Relaxed structures from a DFT study of these cases:
- bis(ethylcyclopentadienyl)ruthenium adsorbed on a full inhibitor layer of benzotriazole (bound by benzotriazole + NH2* → C6H4N3* + NH3; 3.4 per nm²) on amorphous Si3N4 with 4.3 NH2 and 4.3 NH per nm²
- the reaction N-H* + Ru(EtCp)2 → N-Ru(EtCp)* + EtCpH (Ru(EtCp)2 = bis(ethylcyclopentadienyl)ruthenium) at a full inhibitor layer of benzotriazole (bound by benzotriazole + NH2* → C6H4N3* + NH3; 3.4 per nm²) on amorphous Si3N4 with 4.3 NH2 and 4.3 NH per nm²
- the reaction [C6H4N3]* + Ru(EtCp)2 → EtCp* + [C6H4N3]Ru(EtCp) (Ru(EtCp)2 = bis(ethylcyclopentadienyl)ruthenium) at a full inhibitor layer of benzotriazole (bound by benzotriazole + NH2* → C6H4N3* + NH3; 3.4 per nm²) on amorphous Si3N4 with 4.3 NH2 and 4.3 NH per nm²
- bis(ethylcyclopentadienyl)ruthenium adsorbed on a full inhibitor layer of benzotriazole (bound by benzotriazole + NH2* → C6H4N3* + NH3; 3.4 per nm²), less one molecule per cell, on amorphous Si3N4 with 4.3 NH2 and 4.3 NH per nm²
- the reaction N-H* + Ru(EtCp)2 → N-Ru(EtCp)* + EtCpH (Ru(EtCp)2 = bis(ethylcyclopentadienyl)ruthenium) at a full inhibitor layer of benzotriazole (bound by benzotriazole + NH2* → C6H4N3* + NH3; 3.4 per nm²), less one molecule per cell, on amorphous Si3N4 with 4.3 NH2 and 4.3 NH per nm²
- the reaction [C6H4N3]* + Ru(EtCp)2 → EtCp* + [C6H4N3]Ru(EtCp) (Ru(EtCp)2 = bis(ethylcyclopentadienyl)ruthenium) at a full inhibitor layer of benzotriazole (bound by benzotriazole + NH2* → C6H4N3* + NH3; 3.4 per nm²), less one molecule per cell, on amorphous Si3N4 with 4.3 NH2 and 4.3 NH per nm²

They can include metastable forms and reference structures, such as a clean host or a free molecule. Learned potentials proposed many of the starting structures, and made any amorphous part.

A slab (C38H54N54RuSi31), relaxed in r2SCAN+rVV10 with the first 39 atoms held:
178
Lattice="10.7284 0 0 0.5929 10.8538 0 0 0 32.5" pbc="T T F"
H 2.188 4.547 6
H 5.754 2.33 6.18
H 10.494 4.261 6.169
H 3.997 7.335 6.398
H 6.981 8.052 6.418
H 3.483 2.948 6.589
H 6.258 10.457 6.727
H 5.228 4.859 6.786
Si 1.007 4.577 6.898
H 1.956 8.568 7.009
H 10.335 1.802 7.179
N 3.734 6.919 7.282
Si 5.192 1.868 7.478
N 3.711 2.662 7.536
N 8.811 6.255 7.483
H 2.967 10.382 7.474
N 5.474 0.144 7.553
H 8.732 0.884 7.606
H 11.187 8.916 7.608
N 0.959 6.191 7.706
Si 7.428 7.49 7.714
N 8.138 0.096 7.828
Si 4.791 5.75 7.882
Si 2.231 7.385 7.867
N 10.335 8.554 8.019
N 1.193 3.546 8.275
Si 10.277 6.88 8.401
N 3.258 10.443 8.433
Si 10.619 2.415 8.501
N 6.178 6.616 8.522
Si 6.697 0.455 8.707
N 6.376 2.136 8.839
Si 2.889 3.427 8.774
Si 9.291 9.658 8.783
Si 8.696 4.95 8.914
N 7.897 8.588 8.904
N 9.094 3.269 8.985
N 3.942 4.813 9.137
N 2.371 7.853 9.543
Si 2.269 0.801 9.613
N 0.549 1.151 9.567
Si 3.48 9.261 9.634
Si 7.49 3.033 9.837
N 9.801 5.958 9.789
N 7.27 4.742 9.885
N 3.087 2.271 10.003
N 4.976 8.63 10.006
Si 6.63 8.923 10.034
Si 6.416 6.198 10.217
N 7.105 10.533 10.337
N 9.65 10.542 10.3
Si 3.936 5.086 10.83
N 3.431 10.569 10.801
Si 10.531 0.269 10.894
Si 1.963 7.07 11.102
N 7.028 7.594 11.098
N 5.004 6.292 11.235
N 2.298 5.332 11.253
N 7.753 2.461 11.464
Si 10.029 5.75 11.455
Si 8.437 10.329 11.49
Si 3.671 2.457 11.624
Si 4.692 7.944 11.629
N 0.977 9.677 11.576
N 4.65 3.803 11.66
N 10.517 4.114 11.839
N 11.109 7.052 11.756
N 3.028 8.009 12.128
N 4.752 1.261 12.201
Si 4.38 10.7 12.25
N 10.483 1.356 12.28
Si 9.414 2.772 12.335
Si 1.445 4.222 12.29
N 8.971 8.85 12.308
Si 10.647 8.584 12.413
Si 6.463 1.695 12.488
N 8.689 5.994 12.485
Si 7.967 7.498 12.485
N 2.214 2.698 12.57
H 4.935 4.101 12.605
N 5.266 9.277 12.587
Si 2.134 9.369 12.841
N 7.402 0.352 12.879
Si 1.282 1.376 13.192
H 8.578 5.363 13.277
N 2.942 10.837 13.303
H 5.74 9.236 13.494
H 7.915 10.69 13.746
N 8.979 3.261 13.898
N 1.503 5.073 13.894
N 0.834 8.866 13.851
N 6.237 2.498 14.107
N 2.61 5.725 14.224
N 7.324 7.582 14.198
N 5.699 3.686 14.335
H 9.664 3.852 14.369
H 8.612 2.574 14.541
N 0.457 5.233 14.702
H 0.863 8.318 14.694
N 6.906 8.73 14.745
N 0.856 1.755 14.896
N 7.598 6.606 15.065
N 6.432 1.722 15.177
C 2.265 6.397 15.337
N 10.471 1.312 15.479
N 1.661 2.521 15.64
C 5.524 3.711 15.672
C 0.916 6.073 15.65
H 3.973 7.673 15.793
H 4.657 5.642 16.097
C 2.969 7.369 16.071
C 6.88 8.483 16.063
C 5.984 2.478 16.2
C 7.326 7.151 16.266
C 4.989 4.701 16.504
C 10.527 1.861 16.705
C 10.988 6.673 16.738
C 1.003 2.613 16.809
H 9.963 6.428 16.979
H 6.134 10.313 16.952
C 2.306 7.96 17.119
C 6.505 9.312 17.133
C 0.971 7.609 17.452
C 5.911 2.209 17.58
C 7.443 6.621 17.565
H 8.66 1.29 17.652
H 7.769 5.6 17.727
H 2.803 8.719 17.712
C 9.586 1.842 17.75
C 4.909 4.419 17.846
H 6.27 1.275 17.994
C 1.308 3.338 17.976
H 2.228 3.904 18.054
H 0.499 8.115 18.286
C 5.364 3.186 18.378
C 6.634 8.78 18.392
H 3.281 0.204 18.512
H 4.497 5.158 18.524
C 7.108 7.455 18.604
H 1.287 10.336 18.579
C 9.889 2.581 18.868
C 0.376 3.308 18.985
H 4.357 7.411 19.212
H 6.347 9.375 19.252
H 9.756 10.111 19.343
C 2.641 0.222 19.383
H 5.277 3.018 19.445
C 1.861 10.691 19.421
H 7.182 7.088 19.622
H 9.182 2.617 19.689
H 0.565 3.858 19.9
H 1.825 6.879 19.965
C 3.942 7.567 20.195
H 10.352 8.763 20.314
C 9.868 9.741 20.365
C 2.598 7.296 20.595
C 0.77 0.042 20.747
C 3.006 0.671 20.688
Ru 2.991 9.432 20.812
H 8.867 9.604 20.779
H 3.979 1.031 20.988
H 9.593 0.826 21.232
C 10.684 10.702 21.219
C 4.635 8.096 21.327
H 5.67 8.4 21.36
C 1.855 0.561 21.526
C 2.448 7.655 21.974
H 11.067 7.666 22.193
H 10.7 10.358 22.257
C 3.716 8.15 22.419
H 1.805 0.825 22.573
C 1.219 7.456 22.806
H 1.149 6.396 23.08
H 3.941 8.51 23.412
H 1.328 9.359 23.834
C 1.186 8.303 24.072
H 10.962 8.19 24.592
H 1.977 8.01 24.765

A slab (C38H54N54RuSi31), relaxed in r2SCAN+rVV10 with the first 39 atoms held:
178
Lattice="10.7284 0 0 0.5929 10.8538 0 0 0 32.5" pbc="T T F"
H 2.188 4.547 6
H 5.754 2.33 6.18
H 10.494 4.261 6.169
H 3.997 7.335 6.398
H 6.981 8.052 6.418
H 3.483 2.948 6.589
H 6.258 10.457 6.727
H 5.228 4.859 6.786
Si 1.007 4.577 6.898
H 1.956 8.568 7.009
H 10.335 1.802 7.179
N 3.734 6.919 7.282
Si 5.192 1.868 7.478
N 3.711 2.662 7.536
N 8.811 6.255 7.483
H 2.967 10.382 7.474
N 5.474 0.144 7.553
H 8.732 0.884 7.606
H 11.187 8.916 7.608
N 0.959 6.191 7.706
Si 7.428 7.49 7.714
N 8.138 0.096 7.828
Si 4.791 5.75 7.882
Si 2.231 7.385 7.867
N 10.335 8.554 8.019
N 1.193 3.546 8.275
Si 10.277 6.88 8.401
N 3.258 10.443 8.433
Si 10.619 2.415 8.501
N 6.178 6.616 8.522
Si 6.697 0.455 8.707
N 6.376 2.136 8.839
Si 2.889 3.427 8.774
Si 9.291 9.658 8.783
Si 8.696 4.95 8.914
N 7.897 8.588 8.904
N 9.094 3.269 8.985
N 3.942 4.813 9.137
N 2.371 7.853 9.543
Si 2.269 0.801 9.613
N 0.547 1.145 9.56
Si 3.479 9.261 9.635
Si 7.49 3.034 9.839
N 9.805 5.955 9.784
N 7.269 4.742 9.882
N 3.078 2.275 10.011
N 4.976 8.634 10.01
Si 6.629 8.925 10.031
Si 6.417 6.198 10.215
N 7.105 10.534 10.339
N 9.648 10.533 10.302
Si 3.935 5.088 10.831
N 3.433 10.57 10.801
Si 10.531 0.264 10.888
Si 1.963 7.075 11.104
N 7.029 7.596 11.089
N 5.006 6.295 11.235
N 2.3 5.337 11.262
Si 10.03 5.75 11.448
N 7.752 2.468 11.47
Si 8.434 10.322 11.494
Si 3.665 2.463 11.633
Si 4.694 7.946 11.631
N 0.978 9.673 11.573
N 4.648 3.809 11.669
N 11.106 7.056 11.749
N 10.517 4.115 11.841
N 3.031 8.01 12.13
N 4.752 1.267 12.203
Si 4.387 10.701 12.249
N 10.489 1.357 12.265
Si 9.42 2.77 12.336
Si 1.439 4.238 12.305
N 8.965 8.849 12.328
Si 10.646 8.584 12.417
Si 6.465 1.699 12.497
N 8.681 5.987 12.459
Si 7.96 7.493 12.478
N 2.215 2.715 12.597
H 4.894 4.097 12.627
N 5.276 9.278 12.593
Si 2.136 9.373 12.838
N 7.403 0.352 12.876
Si 1.282 1.378 13.187
H 8.584 5.378 13.268
N 2.946 10.842 13.299
H 5.693 9.21 13.525
N 0.84 8.87 13.847
H 7.956 10.716 13.76
N 9.007 3.231 13.911
N 1.452 5.128 13.892
N 6.228 2.454 14.144
N 7.272 7.485 14.172
N 2.574 5.72 14.274
N 5.511 3.535 14.411
H 9.645 3.871 14.379
H 8.604 2.568 14.557
N 0.378 5.35 14.648
H 0.857 8.365 14.716
N 6.827 8.57 14.82
N 0.804 1.719 14.885
N 7.489 6.413 14.934
N 6.529 1.675 15.19
N 10.5 1.087 15.439
C 2.215 6.405 15.375
N 1.382 2.68 15.61
C 0.837 6.161 15.622
C 5.32 3.479 15.746
H 3.998 7.508 15.965
C 6.727 8.171 16.1
C 5.962 2.312 16.233
H 4.136 5.216 16.24
C 7.155 6.816 16.171
C 2.956 7.293 16.175
C 10.366 1.7 16.628
C 4.619 4.329 16.61
C 0.644 2.701 16.735
C 10.903 6.78 16.697
H 9.852 6.6 16.889
C 2.293 7.893 17.22
C 6.294 8.86 17.245
H 5.925 9.878 17.187
H 7.536 5.094 17.445
C 7.208 6.126 17.395
H 8.633 0.768 17.534
C 0.92 7.636 17.477
C 9.394 1.533 17.629
C 5.915 1.973 17.597
C 0.695 3.562 17.844
C 4.572 3.979 17.937
H 1.452 4.333 17.919
H 2.818 8.596 17.855
H 6.402 1.08 17.969
H 2.812 1.202 18.194
H 0.448 8.148 18.307
C 5.212 2.814 18.428
C 6.346 8.165 18.429
C 6.808 6.824 18.507
H 4.038 4.616 18.634
C 9.445 2.401 18.694
C 10.444 3.406 18.795
H 0.486 0.073 18.943
C 2.691 0.441 18.951
H 6.015 8.649 19.338
C 2.051 10.694 19.349
H 8.699 2.328 19.477
H 5.123 2.578 19.483
H 6.823 6.338 19.476
H 10.426 4.074 19.648
H 4.781 0.113 19.673
C 4.327 10.713 19.736
C 2.339 9.738 20.373
C 3.751 9.745 20.624
H 2.369 3.76 20.764
H 1.622 9.106 20.879
Ru 2.329 0.856 21.068
H 4.691 7.896 21.082
H 10.76 2.6 21.427
H 6.497 9.619 21.354
C 2.233 2.989 21.507
C 4.471 8.849 21.583
H 10.542 10.719 21.777
C 0.992 2.378 21.864
C 5.761 9.44 22.141
C 3.258 2.393 22.304
H 4.308 2.643 22.282
H 3.792 8.603 22.405
H 9.145 1.226 22.558
H 5.561 10.396 22.628
C 9.69 0.298 22.745
C 1.238 1.397 22.877
H 6.217 8.765 22.867
C 2.645 1.414 23.147
H 9.604 10.471 23.262
C 0.216 0.551 23.572
H 1.273 10.454 23.847
H 3.148 0.793 23.874
H 10.665 1.038 24.515

A slab (C38H54N54RuSi31), relaxed in r2SCAN+rVV10 with the first 39 atoms held:
178
Lattice="10.7284 0 0 0.5929 10.8538 0 0 0 32.5" pbc="T T F"
H 2.188 4.547 6
H 5.754 2.33 6.18
H 10.494 4.261 6.169
H 3.997 7.335 6.398
H 6.981 8.052 6.418
H 3.483 2.948 6.589
H 6.258 10.457 6.727
H 5.228 4.859 6.786
Si 1.007 4.577 6.898
H 1.956 8.568 7.009
H 10.335 1.802 7.179
N 3.734 6.919 7.282
Si 5.192 1.868 7.478
N 3.711 2.662 7.536
N 8.811 6.255 7.483
H 2.967 10.382 7.474
N 5.474 0.144 7.553
H 8.732 0.884 7.606
H 11.187 8.916 7.608
N 0.959 6.191 7.706
Si 7.428 7.49 7.714
N 8.138 0.096 7.828
Si 4.791 5.75 7.882
Si 2.231 7.385 7.867
N 10.335 8.554 8.019
N 1.193 3.546 8.275
Si 10.277 6.88 8.401
N 3.258 10.443 8.433
Si 10.619 2.415 8.501
N 6.178 6.616 8.522
Si 6.697 0.455 8.707
N 6.376 2.136 8.839
Si 2.889 3.427 8.774
Si 9.291 9.658 8.783
Si 8.696 4.95 8.914
N 7.897 8.588 8.904
N 9.094 3.269 8.985
N 3.942 4.813 9.137
N 2.371 7.853 9.543
Si 2.27 0.801 9.613
N 0.549 1.149 9.562
Si 3.48 9.261 9.635
Si 7.49 3.033 9.838
N 9.802 5.958 9.788
N 7.27 4.741 9.885
N 3.082 2.273 10.006
N 4.976 8.631 10.007
Si 6.629 8.924 10.033
Si 6.416 6.197 10.216
N 7.106 10.534 10.337
N 9.65 10.542 10.299
Si 3.937 5.085 10.83
N 3.432 10.57 10.801
Si 10.533 0.268 10.89
Si 1.966 7.072 11.104
N 7.025 7.596 11.097
N 5.005 6.292 11.235
N 2.302 5.334 11.262
N 7.754 2.461 11.464
Si 10.031 5.75 11.453
Si 8.438 10.33 11.49
Si 3.671 2.459 11.628
Si 4.697 7.945 11.63
N 0.98 9.676 11.571
N 4.653 3.802 11.655
N 10.52 4.114 11.84
N 11.111 7.052 11.753
N 3.032 8.011 12.127
N 4.752 1.263 12.203
Si 4.382 10.7 12.25
N 10.488 1.357 12.271
Si 9.417 2.77 12.333
Si 1.445 4.229 12.3
N 8.972 8.85 12.305
Si 10.648 8.585 12.41
Si 6.466 1.695 12.491
N 8.69 5.995 12.482
Si 7.968 7.498 12.481
N 2.218 2.705 12.585
H 4.941 4.096 12.601
N 5.269 9.278 12.589
Si 2.135 9.371 12.839
N 7.404 0.352 12.88
Si 1.282 1.377 13.19
H 8.576 5.362 13.272
N 2.945 10.838 13.305
H 5.753 9.243 13.49
H 7.917 10.684 13.745
N 0.835 8.868 13.846
N 8.984 3.252 13.898
N 1.476 5.092 13.902
N 6.235 2.499 14.108
N 7.317 7.58 14.188
N 5.666 3.675 14.319
N 2.57 5.755 14.255
H 9.662 3.849 14.372
H 8.599 2.574 14.54
N 0.413 5.241 14.69
H 0.859 8.333 14.697
N 6.945 8.739 14.747
N 0.822 1.729 14.888
N 7.532 6.578 15.041
N 6.43 1.736 15.189
N 10.454 1.202 15.431
C 2.197 6.415 15.367
N 1.544 2.545 15.662
C 5.464 3.706 15.652
C 0.846 6.078 15.653
H 3.885 7.702 15.872
H 4.537 5.613 16.034
C 2.881 7.382 16.128
C 6.894 8.473 16.061
C 5.946 2.489 16.198
C 7.272 7.117 16.248
C 4.882 4.687 16.461
C 10.431 1.74 16.662
C 10.893 6.658 16.736
C 0.843 2.578 16.81
H 9.865 6.401 16.954
H 6.243 10.325 16.973
C 6.557 9.304 17.143
C 2.196 7.948 17.177
H 8.586 1.014 17.539
C 7.356 6.563 17.539
C 0.856 7.586 17.48
C 5.85 2.232 17.579
C 9.461 1.637 17.674
H 7.634 5.526 17.688
C 4.771 4.411 17.801
H 2.68 8.694 17.795
H 6.227 1.314 18.013
C 1.053 3.314 17.991
H 1.925 3.946 18.106
H 3.312 0.044 18.281
H 11.094 8.075 18.314
C 5.252 3.198 18.354
C 6.651 8.747 18.395
H 4.317 5.14 18.462
C 7.058 7.398 18.588
H 1.286 10.433 18.678
C 9.668 2.388 18.806
C 10.819 3.207 18.967
C 2.782 0.163 19.215
H 4.366 7.307 19.234
H 6.388 9.341 19.263
H 5.141 3.036 19.419
C 1.985 10.77 19.427
H 8.932 2.364 19.602
H 7.109 7.013 19.6
H 9.891 10.268 19.756
H 0.205 3.764 19.89
H 1.798 6.991 19.984
C 3.958 7.527 20.208
C 3.337 0.63 20.445
H 4.367 0.905 20.612
C 2.595 7.369 20.606
C 1.075 0.224 20.789
H 10.547 9.007 20.805
Ru 3.144 9.475 20.757
C 10.104 10.005 20.795
C 4.684 8.042 21.327
H 5.74 8.266 21.348
H 9.152 9.967 21.329
C 10.456 0.161 21.435
C 2.286 0.672 21.413
H 10.002 1.159 21.392
C 2.484 7.792 21.965
H 2.378 0.989 22.442
C 3.775 8.214 22.421
H 11.18 10.784 22.497
H 1.582 7.794 22.56
H 5.07 10.526 23.256
H 6.195 9.194 23.508
C 4.11 8.67 23.807
C 5.274 9.65 23.873
H 3.217 9.121 24.249
H 4.342 7.79 24.42
H 5.453 9.978 24.898

A slab (C32H52N52RuSi31), relaxed in r2SCAN+rVV10 with the first 39 atoms held:
168
Lattice="10.7284 0 0 0.5929 10.8538 0 0 0 30" pbc="T T F"
H 2.188 4.547 6
H 5.754 2.33 6.18
H 10.494 4.261 6.169
H 3.997 7.335 6.398
H 6.981 8.052 6.418
H 3.483 2.948 6.589
H 6.258 10.457 6.727
H 5.228 4.859 6.786
Si 1.007 4.577 6.898
H 1.956 8.568 7.009
H 10.335 1.802 7.178
N 3.734 6.919 7.282
Si 5.192 1.868 7.478
N 3.711 2.662 7.536
N 8.811 6.255 7.483
H 2.967 10.382 7.474
N 5.474 0.144 7.553
H 8.732 0.884 7.606
H 11.187 8.916 7.608
N 0.959 6.191 7.706
Si 7.428 7.49 7.714
N 8.138 0.096 7.828
Si 4.791 5.75 7.882
Si 2.231 7.385 7.867
N 10.335 8.554 8.019
N 1.193 3.546 8.275
Si 10.277 6.88 8.401
N 3.258 10.443 8.433
Si 10.619 2.415 8.501
N 6.178 6.616 8.522
Si 6.697 0.455 8.707
N 6.376 2.136 8.839
Si 2.889 3.427 8.774
Si 9.291 9.658 8.783
Si 8.696 4.95 8.914
N 7.897 8.588 8.904
N 9.094 3.269 8.985
N 3.942 4.813 9.137
N 2.371 7.853 9.543
N 0.54 1.129 9.548
Si 2.262 0.798 9.615
Si 3.479 9.264 9.639
Si 7.499 3.026 9.84
N 9.805 5.956 9.781
N 7.27 4.738 9.884
N 3.065 2.27 10.012
N 4.978 8.65 10.039
Si 6.636 8.927 10.031
Si 6.419 6.193 10.212
N 7.1 10.536 10.344
N 9.643 10.515 10.309
Si 3.929 5.092 10.826
N 3.424 10.567 10.812
Si 10.523 0.256 10.882
Si 1.961 7.078 11.108
N 7.027 7.595 11.081
N 5.008 6.289 11.233
N 2.305 5.347 11.287
N 7.799 2.448 11.448
Si 10.036 5.756 11.442
Si 8.422 10.353 11.512
Si 3.668 2.447 11.635
N 4.632 3.795 11.609
Si 4.701 7.937 11.64
N 0.96 9.682 11.623
N 11.102 7.063 11.737
N 10.53 4.127 11.833
N 3.035 7.995 12.145
N 10.491 1.366 12.232
N 4.743 1.262 12.255
Si 9.423 2.772 12.289
Si 1.447 4.238 12.32
Si 4.381 10.701 12.266
Si 10.635 8.572 12.442
N 8.954 8.865 12.354
H 5.095 4.018 12.489
N 8.69 6.009 12.458
Si 7.948 7.509 12.472
Si 6.469 1.783 12.569
N 2.215 2.706 12.606
N 5.276 9.263 12.641
N 7.393 0.387 12.902
Si 2.13 9.35 12.858
Si 1.264 1.371 13.167
H 8.597 5.377 13.245
N 2.929 10.831 13.314
H 5.467 9.141 13.63
N 6.226 2.931 13.787
H 7.965 10.697 13.755
N 9.029 3.237 13.887
N 0.867 8.769 13.876
H 6.952 3.583 14.045
N 1.447 4.999 13.976
N 7.178 7.46 14.125
H 9.717 3.832 14.344
H 8.686 2.529 14.522
H 5.476 2.853 14.456
N 0.321 5.371 14.589
N 6.757 6.274 14.575
H 0.949 8.098 14.626
N 2.566 5.111 14.68
N 0.653 1.648 14.837
H 3.847 1.642 15.071
N 7.496 8.364 15.062
N 10.357 0.904 15.256
H 5.978 0.05 15.659
N 1.135 2.538 15.698
C 0.736 5.763 15.808
C 2.145 5.586 15.871
C 6.813 6.398 15.913
H 3.949 8.476 15.885
C 4.335 1.545 16.03
H 1.848 10.155 16.037
C 7.278 7.709 16.219
C 5.447 0.698 16.343
C 10.145 1.346 16.507
H 6.235 4.444 16.69
C 0.357 2.373 16.786
H 9.66 6.411 16.835
C 3.595 8.975 16.777
C 6.581 5.445 16.923
C 10.732 6.269 16.894
C 2.48 9.858 16.86
H 3.918 5.712 17.125
C 2.846 5.857 17.058
H 8.468 0.18 17.216
C 3.94 2.216 17.227
H 3.13 2.923 17.295
Ru 3.716 0.05 17.47
C 9.183 0.957 17.452
C 7.532 8.092 17.548
C 5.715 0.842 17.741
H 7.898 9.081 17.787
C 0.361 3.031 18.027
C 0.715 6.554 18.036
C 2.112 6.333 18.12
C 4.147 8.834 18.087
H 1.073 3.817 18.246
C 6.854 5.837 18.212
C 2.352 10.273 18.22
H 6.486 0.336 18.301
C 4.788 1.783 18.295
H 4.991 8.217 18.348
C 7.328 7.141 18.519
H 1.012 0.096 18.609
C 9.195 1.618 18.657
C 10.141 2.638 18.941
H 10.924 6.949 18.902
H 6.719 5.13 19.022
H 2.619 6.576 19.047
C 3.38 9.638 18.991
H 8.465 1.363 19.417
H 3.269 3.825 19.537
H 7.533 7.387 19.554
C 4.78 2.277 19.708
H 5.594 3.005 19.834
H 2.629 2.236 19.948
H 10.105 3.124 19.91
C 3.462 2.922 20.12
H 5.017 1.445 20.378
H 5.72 9.895 20.404
C 3.564 9.734 20.473
H 5.14 8.267 20.747
H 3.346 10.758 20.792
C 4.956 9.326 20.94
H 2.818 9.099 20.969
H 3.474 3.2 21.174
H 5.079 9.496 22.01

A slab (C32H52N52RuSi31), relaxed in r2SCAN+rVV10 with the first 39 atoms held:
168
Lattice="10.7284 0 0 0.5929 10.8538 0 0 0 30" pbc="T T F"
H 2.188 4.547 6
H 5.754 2.33 6.18
H 10.494 4.261 6.169
H 3.997 7.335 6.398
H 6.981 8.052 6.417
H 3.483 2.948 6.589
H 6.258 10.457 6.727
H 5.228 4.859 6.786
Si 1.007 4.577 6.898
H 1.956 8.568 7.009
H 10.335 1.802 7.178
N 3.734 6.919 7.282
Si 5.192 1.868 7.478
N 3.711 2.662 7.536
N 8.811 6.255 7.483
H 2.967 10.382 7.474
N 5.474 0.144 7.553
H 8.732 0.884 7.606
H 11.187 8.916 7.608
N 0.959 6.191 7.706
Si 7.428 7.49 7.714
N 8.138 0.096 7.828
Si 4.791 5.75 7.882
Si 2.231 7.385 7.867
N 10.335 8.554 8.019
N 1.193 3.546 8.275
Si 10.277 6.88 8.401
N 3.258 10.443 8.433
Si 10.619 2.415 8.501
N 6.178 6.616 8.522
Si 6.697 0.455 8.707
N 6.376 2.136 8.839
Si 2.889 3.427 8.774
Si 9.291 9.658 8.783
Si 8.696 4.95 8.914
N 7.897 8.588 8.904
N 9.094 3.269 8.985
N 3.942 4.813 9.137
N 2.371 7.853 9.543
Si 2.266 0.799 9.615
N 0.543 1.137 9.558
Si 3.483 9.261 9.634
Si 7.5 3.024 9.848
N 9.803 5.954 9.783
N 7.27 4.736 9.886
N 3.068 2.273 10.014
N 4.978 8.637 10.027
Si 6.634 8.924 10.031
Si 6.418 6.192 10.212
N 7.097 10.534 10.341
N 9.641 10.533 10.312
Si 3.928 5.097 10.826
N 3.435 10.566 10.801
Si 10.531 0.255 10.888
Si 1.956 7.083 11.105
N 7.038 7.589 11.075
N 5.009 6.292 11.238
N 2.298 5.35 11.273
Si 10.027 5.751 11.443
N 7.801 2.453 11.467
Si 8.418 10.359 11.509
Si 3.668 2.458 11.637
N 4.638 3.803 11.613
Si 4.692 7.941 11.637
N 0.968 9.666 11.587
N 11.096 7.06 11.737
N 10.513 4.119 11.844
N 3.03 8.003 12.142
N 4.741 1.27 12.252
N 10.507 1.349 12.264
Si 9.431 2.753 12.31
Si 1.438 4.251 12.313
N 8.95 8.869 12.349
Si 4.385 10.706 12.251
Si 10.633 8.578 12.426
H 5.089 4.034 12.497
N 8.68 5.999 12.464
Si 7.953 7.507 12.468
Si 6.464 1.779 12.581
N 2.216 2.731 12.606
N 5.279 9.272 12.613
Si 2.126 9.364 12.846
N 7.389 0.383 12.91
Si 1.287 1.387 13.191
H 8.654 5.435 13.305
N 2.932 10.84 13.286
H 5.596 9.189 13.574
H 7.853 10.647 13.726
N 6.206 2.887 13.839
N 1.403 5.116 13.915
N 0.847 8.817 13.854
N 9.071 3.102 13.95
N 7.186 7.473 14.122
H 6.966 3.457 14.184
H 9.724 3.74 14.402
H 8.89 2.299 14.539
H 5.439 2.769 14.482
N 2.525 5.489 14.509
N 10.998 5.382 14.563
N 6.92 6.291 14.677
H 0.894 8.257 14.69
N 0.907 1.698 14.926
N 7.13 8.531 14.942
H 3.804 0.937 15.236
H 4.037 9.28 15.39
N 1.286 2.799 15.576
N 0.395 0.717 15.671
C 0.682 5.988 15.691
C 2.102 6.057 15.658
H 5.216 0.054 15.774
C 6.673 6.585 15.965
C 4.2 0.345 16.067
C 6.805 7.991 16.134
C 3.934 9.951 16.247
H 2.879 10.203 16.338
H 7.978 2.881 16.384
H 4.264 3.283 16.413
C 2.818 6.67 16.699
H 3.899 6.732 16.678
H 9.588 6.476 16.777
C 10.671 6.53 16.757
H 7.936 0.222 16.869
C 0.456 1.21 16.922
C 0.988 2.526 16.86
H 6.269 4.665 16.922
C 6.372 5.737 17.044
H 4.231 9.387 17.131
C 4.249 1.224 17.289
C 4.285 2.653 17.292
C 7.923 2.409 17.353
C 6.633 8.585 17.397
H 6.713 9.657 17.536
C 7.88 1.006 17.613
C 2.081 7.199 17.734
C 0.663 7.131 17.763
C 1.149 3.303 18.021
H 1.532 4.314 17.972
C 0.157 0.605 18.154
H 11.112 10.44 18.197
C 6.223 6.337 18.272
Ru 6.052 1.919 18.365
C 6.349 7.74 18.443
C 4.252 3.111 18.643
C 7.888 3.088 18.607
H 10.867 7.566 18.606
H 2.593 7.694 18.551
C 4.191 0.806 18.658
H 7.929 4.157 18.749
C 7.82 0.81 19.033
H 4.226 4.143 18.959
H 4.711 10.638 18.999
H 6.006 5.72 19.136
H 8.367 9.54 19.071
C 0.821 2.704 19.211
C 0.354 1.365 19.279
H 6.219 8.154 19.437
C 4.193 1.965 19.492
C 7.816 2.106 19.636
C 8.519 10.365 19.769
H 0.939 3.257 20.136
H 9.552 10.265 20.129
H 0.138 0.944 20.254
H 4.135 1.972 20.57
H 6.533 10.335 20.624
H 7.788 2.308 20.697
C 7.569 10.234 20.953
H 7.691 9.27 21.45
H 7.156 0.161 21.695
